Relaxed structures: C2/m NbSb2(001) on Pm-3m SrMg(110)

4 cells of NbSb2(001) on 3 of SrMg(110), with [010] along [1-11]; the film is strained by −0.2% and −1.1% in the plane and +0.5% along its normal. The learned potential PET-MAD placed the film on the substrate, for up to three pairs of terminations. DFT then relaxed up to 6 Å on each side of the interface, with the rest of the substrate held and the rest of the film rigid, and the same atoms of each slab alone.

The interface (12 Mg, 16 Nb, 32 Sb and 12 Sr atoms), relaxed in r2SCAN+rVV10:
72
Lattice="4.1791 5.9101 0 -8.3582 5.9101 0 0 0 38.4" pbc="T T F"
Sr 0 2.946 6.998
Sr -4.179 8.857 6.998
Sr 0 8.857 6.998
Mg -6.269 5.902 7.204
Mg -2.09 5.902 7.204
Mg 2.089 5.902 7.204
Mg -2.087 2.956 9.897
Mg -6.266 8.866 9.897
Mg -2.087 8.866 9.897
Sr -8.358 5.909 10.004
Sr -4.179 5.909 10.004
Sr 0.001 5.909 10.004
Sr -0.147 2.892 12.665
Sr -3.996 8.922 12.765
Mg -5.947 6.117 12.972
Mg 1.626 5.769 13.152
Sr -4.054 3.114 13.335
Mg -1.755 5.982 14.036
Sr 0.049 0.089 15.207
Mg 1.982 3.102 15.261
Mg -2.282 8.545 15.884
Mg -1.533 3.488 16.099
Sr -5.054 6.154 16.822
Sr 1.295 5.845 17.256
Sb -4.082 3.07 17.425
Sb -1.95 6.086 17.435
Sb -4.441 9.707 17.387
Sb 0.528 2.078 17.643
Nb -2.716 4.345 19.526
Nb -7.993 5.795 19.524
Nb -0.634 7.312 19.61
Nb -5.893 8.797 19.625
Sb -1.988 1.578 20.149
Sb -5.136 6.028 20.099
Sb 0.118 4.578 20.177
Sb -2.972 8.971 20.168
Sb 0.868 1.766 21.745
Sb -4.331 3.291 21.745
Sb 2.972 4.759 21.731
Sb -2.261 6.218 21.743
Nb -1.504 3.476 22.307
Nb -6.73 4.967 22.298
Nb 0.573 6.449 22.331
Nb -4.653 7.905 22.278
Sb -1.817 1.468 24.317
Sb 0.273 4.423 24.317
Sb -4.951 5.901 24.317
Sb -2.862 8.856 24.317
Sb -2.691 4.353 24.825
Sb -7.915 5.831 24.825
Sb -0.602 7.308 24.825
Sb -5.825 8.786 24.825
Nb -3.001 2.341 26.812
Nb -0.911 5.296 26.812
Nb -6.135 6.774 26.812
Nb -4.045 9.729 26.812
Sb -0.137 2.535 27.368
Sb -5.36 4.013 27.368
Sb 1.953 5.49 27.368
Sb -3.271 6.968 27.368
Sb -2.471 4.181 29.074
Sb -7.695 5.658 29.074
Sb -0.382 7.136 29.074
Sb -5.606 8.613 29.074
Nb -1.691 1.419 29.551
Nb 0.398 4.374 29.551
Nb -4.825 5.852 29.551
Nb -2.736 8.807 29.551
Sb 0.086 2.37 31.471
Sb -5.138 3.848 31.471
Sb 2.175 5.325 31.471
Sb -3.049 6.803 31.471

The strained slab of C2/m NbSb2(001) alone (16 Nb and 32 Sb atoms), relaxed in r2SCAN+rVV10:
48
Lattice="4.1791 5.9101 0 -8.3582 5.9101 0 0 0 26.88" pbc="T T F"
Sb -1.291 5.505 6.55
Sb 0.574 2.081 6.605
Sb -4.704 3.481 6.604
Sb -4.369 10.008 6.55
Nb -2.835 4.295 8.473
Nb -7.926 5.96 8.473
Nb -0.566 7.376 8.469
Nb -5.895 8.704 8.468
Sb -1.954 1.602 9.002
Sb 0.174 4.512 8.965
Sb -5.094 6.027 9.001
Sb -2.949 8.96 8.968
Sb 2.982 4.755 10.609
Sb -2.242 6.233 10.608
Sb 0.902 1.807 10.71
Sb -4.334 3.268 10.71
Nb -1.494 3.487 11.154
Nb -6.718 4.965 11.154
Nb 0.589 6.441 11.172
Nb -4.63 7.925 11.172
Sb -1.806 1.475 13.182
Sb 0.283 4.43 13.182
Sb -4.941 5.907 13.182
Sb -2.851 8.863 13.182
Sb -2.68 4.36 13.691
Sb -7.904 5.838 13.691
Sb -0.591 7.315 13.691
Sb -5.815 8.793 13.691
Nb -2.99 2.348 15.678
Nb -0.9 5.303 15.678
Nb -6.124 6.781 15.678
Nb -4.035 9.736 15.678
Sb -0.126 2.542 16.233
Sb -5.35 4.02 16.233
Sb 1.964 5.497 16.233
Sb -3.26 6.975 16.233
Sb -2.461 4.188 17.94
Sb -7.684 5.665 17.94
Sb -0.371 7.143 17.94
Sb -5.595 8.62 17.94
Nb -1.68 1.426 18.416
Nb 0.409 4.381 18.416
Nb -4.815 5.859 18.416
Nb -2.725 8.814 18.416
Sb 0.096 2.377 20.337
Sb -5.128 3.855 20.337
Sb 2.186 5.332 20.337
Sb -3.038 6.81 20.337

The interface (12 Mg, 16 Nb, 32 Sb and 12 Sr atoms), relaxed in r2SCAN+rVV10:
72
Lattice="4.1791 5.9101 0 -8.3582 5.9101 0 0 0 38.4" pbc="T T F"
Sr 0 2.946 7.296
Sr -4.179 8.857 7.296
Sr 0 8.857 7.296
Mg -6.269 5.902 7.502
Mg -2.09 5.902 7.502
Mg 2.089 5.902 7.502
Mg -2.087 2.956 10.195
Mg -6.266 8.866 10.195
Mg -2.087 8.866 10.195
Sr -8.358 5.909 10.302
Sr -4.179 5.909 10.302
Sr 0.001 5.909 10.302
Mg 1.946 5.917 13.044
Sr -0.032 2.914 13.136
Mg -1.995 5.92 13.189
Sr -4.158 8.919 13.188
Mg -6.162 5.962 13.304
Sr -4.137 2.98 13.472
Sr 3.919 5.748 15.78
Sr 0.249 5.741 16.191
Sr -3.937 6.311 16.159
Mg -6.467 8.511 16.164
Mg -1.822 2.905 16.553
Mg -2.077 9.516 16.672
Nb -7.021 6.52 18.517
Nb -4.895 9.495 18.464
Nb 0.257 8.111 18.577
Nb -1.889 5.02 18.683
Sb 0.592 3.375 18.797
Sb 2.663 6.324 18.79
Sb -2.563 7.755 18.848
Sb -4.692 4.863 18.922
Sb -0.133 6.103 20.623
Sb -5.385 7.605 20.572
Sb -3.315 10.535 20.601
Sb -2.256 3.122 20.693
Nb 0.129 1.466 21.063
Nb 2.213 4.423 21.091
Nb -3.006 5.874 21.128
Nb -0.906 8.849 21.104
Sb 0.415 3.458 23.138
Sb -4.808 4.935 23.138
Sb 2.505 6.413 23.138
Sb -2.719 7.89 23.138
Sb -1.797 5.073 23.647
Sb -7.021 6.55 23.647
Sb 0.293 8.028 23.647
Sb -4.931 9.505 23.647
Nb 1.648 2.626 25.642
Nb -3.575 4.104 25.642
Nb 3.738 5.581 25.642
Nb -1.486 7.059 25.642
Sb -1.201 2.409 26.23
Sb 0.888 5.364 26.23
Sb -4.335 6.842 26.23
Sb -2.246 9.797 26.23
Sb -2.005 5.204 27.861
Sb -7.229 6.681 27.861
Sb 0.085 8.159 27.861
Sb -5.139 9.636 27.861
Nb 0.371 3.52 28.422
Nb -4.853 4.997 28.422
Nb 2.46 6.475 28.422
Nb -2.764 7.953 28.422
Sb -1.503 2.629 30.399
Sb 0.587 5.584 30.399
Sb -4.637 7.062 30.399
Sb -2.547 10.017 30.399
Sb 1.324 2.85 31.123
Sb -3.9 4.327 31.123
Sb 3.414 5.805 31.123
Sb -1.81 7.282 31.123

The strained slab of C2/m NbSb2(001) alone (16 Nb and 32 Sb atoms), relaxed in r2SCAN+rVV10:
48
Lattice="4.1791 5.9101 0 -8.3582 5.9101 0 0 0 25.6" pbc="T T F"
Sb 0.471 3.432 6.532
Sb -4.752 4.91 6.532
Sb 2.561 6.387 6.531
Sb -2.663 7.865 6.531
Nb -1.949 5.145 6.623
Nb -7.173 6.622 6.623
Nb 0.14 8.099 6.623
Nb -5.083 9.578 6.623
Sb -2.272 3.158 8.555
Sb -0.182 6.113 8.556
Sb -5.406 7.591 8.555
Sb -3.317 10.546 8.556
Nb 0.095 1.483 8.968
Nb 2.184 4.438 8.969
Nb -3.04 5.915 8.968
Nb -0.95 8.871 8.969
Sb 0.386 3.474 11.038
Sb -4.838 4.952 11.038
Sb 2.476 6.429 11.038
Sb -2.748 7.907 11.038
Sb -1.826 5.089 11.547
Sb -7.05 6.567 11.547
Sb 0.264 8.044 11.547
Sb -4.96 9.522 11.547
Nb 1.619 2.643 13.542
Nb -3.605 4.12 13.542
Nb 3.709 5.598 13.542
Nb -1.515 7.075 13.542
Sb -1.23 2.426 14.13
Sb 0.859 5.381 14.13
Sb -4.365 6.858 14.13
Sb -2.275 9.813 14.13
Sb -2.034 5.22 15.762
Sb -7.258 6.698 15.762
Sb 0.056 8.175 15.762
Sb -5.168 9.653 15.762
Nb 0.341 3.537 16.322
Nb -4.882 5.014 16.322
Nb 2.431 6.492 16.322
Nb -2.793 7.969 16.322
Sb -1.532 2.646 18.3
Sb 0.558 5.601 18.3
Sb -4.666 7.078 18.3
Sb -2.576 10.033 18.3
Sb 1.295 2.866 19.023
Sb -3.929 4.344 19.023
Sb 3.385 5.822 19.023
Sb -1.839 7.299 19.023

The interface (12 Mg, 16 Nb, 32 Sb and 12 Sr atoms), relaxed in r2SCAN+rVV10:
72
Lattice="4.1791 5.9101 0 -8.3582 5.9101 0 0 0 38.4" pbc="T T F"
Sr 0 2.946 7.464
Sr -4.179 8.857 7.464
Sr 0 8.857 7.464
Mg -6.269 5.902 7.669
Mg -2.09 5.902 7.669
Mg 2.089 5.902 7.669
Mg -2.087 2.956 10.363
Mg -6.266 8.866 10.363
Mg -2.087 8.866 10.363
Sr -8.358 5.909 10.47
Sr -4.179 5.909 10.47
Sr 0.001 5.909 10.47
Sr 0.029 2.996 13.333
Mg -2.193 5.895 13.342
Sr -0.012 8.824 13.33
Sr -4.234 8.858 13.347
Mg -6.299 5.838 13.504
Mg 2.253 5.972 13.542
Sr -0.114 5.694 16.094
Mg -2.133 9.073 16.186
Mg -2.467 2.835 16.385
Sr -4.032 5.947 16.386
Sr 0.198 0.593 16.57
Mg -5.642 9.228 16.645
Sb -0.48 3.511 18.634
Sb -5.998 4.808 18.725
Sb 1.552 6.707 18.654
Sb -3.516 8.152 18.781
Sb -3.486 3.577 19.188
Sb -1.381 6.363 19.151
Sb -6.566 7.815 19.215
Sb -4.718 10.856 19.331
Nb -1.668 4.386 21.183
Nb -6.944 5.839 21.214
Nb 0.401 7.384 21.17
Nb -4.841 8.825 21.223
Sb -0.947 1.651 21.801
Sb 1.138 4.617 21.802
Sb -4.085 6.069 21.793
Sb -1.992 9.026 21.828
Sb -3.294 3.315 23.393
Sb -1.206 6.267 23.389
Sb -6.438 7.738 23.409
Sb -4.349 10.697 23.426
Nb -0.469 3.523 23.985
Nb -5.693 5.001 23.985
Nb 1.621 6.478 23.985
Nb -3.603 7.956 23.985
Sb -0.788 1.517 25.982
Sb 1.301 4.472 25.982
Sb -3.922 5.95 25.982
Sb -1.833 8.905 25.982
Sb -1.662 4.402 26.49
Sb -6.886 5.88 26.49
Sb 0.427 7.357 26.49
Sb -4.797 8.835 26.49
Nb -1.979 2.398 28.526
Nb 0.11 5.353 28.526
Nb -5.114 6.831 28.526
Nb -3.024 9.786 28.526
Sb 0.897 2.58 28.98
Sb -4.327 4.058 28.98
Sb 2.987 5.535 28.98
Sb -2.237 7.013 28.98
Nb -0.787 1.553 30.95
Sb -1.51 4.28 30.884
Nb 1.303 4.508 30.95
Sb -6.734 5.757 30.884
Nb -3.921 5.985 30.95
Sb 0.579 7.235 30.884
Sb -4.645 8.712 30.884
Nb -1.832 8.94 30.95

The strained slab of C2/m NbSb2(001) alone (16 Nb and 32 Sb atoms), relaxed in r2SCAN+rVV10:
48
Lattice="4.1791 5.9101 0 -8.3582 5.9101 0 0 0 25.6" pbc="T T F"
Sb -0.762 3.724 6.58
Sb -5.986 5.201 6.58
Sb 1.327 6.679 6.58
Sb -3.896 8.156 6.58
Sb -3.591 3.506 7.371
Sb -1.502 6.461 7.371
Sb -6.725 7.939 7.371
Sb -4.636 10.894 7.371
Nb -1.699 4.384 9.281
Nb -6.923 5.862 9.281
Nb 0.39 7.339 9.281
Nb -4.834 8.817 9.281
Sb -0.941 1.631 9.85
Sb 1.148 4.586 9.85
Sb -4.076 6.064 9.85
Sb -1.986 9.019 9.85
Sb -3.291 3.294 11.484
Sb -1.201 6.249 11.484
Sb -6.425 7.727 11.484
Sb -4.335 10.682 11.484
Nb -0.448 3.499 12.055
Nb -5.672 4.976 12.055
Nb 1.641 6.454 12.055
Nb -3.583 7.931 12.055
Sb -0.768 1.493 14.051
Sb 1.322 4.448 14.051
Sb -3.902 5.925 14.051
Sb -1.813 8.88 14.051
Sb -1.642 4.378 14.56
Sb -6.866 5.856 14.56
Sb 0.448 7.333 14.56
Sb -4.776 8.811 14.56
Nb -1.959 2.373 16.595
Nb 0.13 5.329 16.595
Nb -5.093 6.806 16.595
Nb -3.004 9.761 16.595
Sb 0.917 2.556 17.05
Sb -4.306 4.033 17.05
Sb 3.007 5.511 17.05
Sb -2.217 6.988 17.05
Nb -0.766 1.528 19.019
Sb -1.49 4.255 18.953
Nb 1.323 4.483 19.019
Sb -6.714 5.733 18.953
Nb -3.901 5.961 19.019
Sb 0.6 7.21 18.953
Sb -4.624 8.688 18.953
Nb -1.811 8.916 19.019
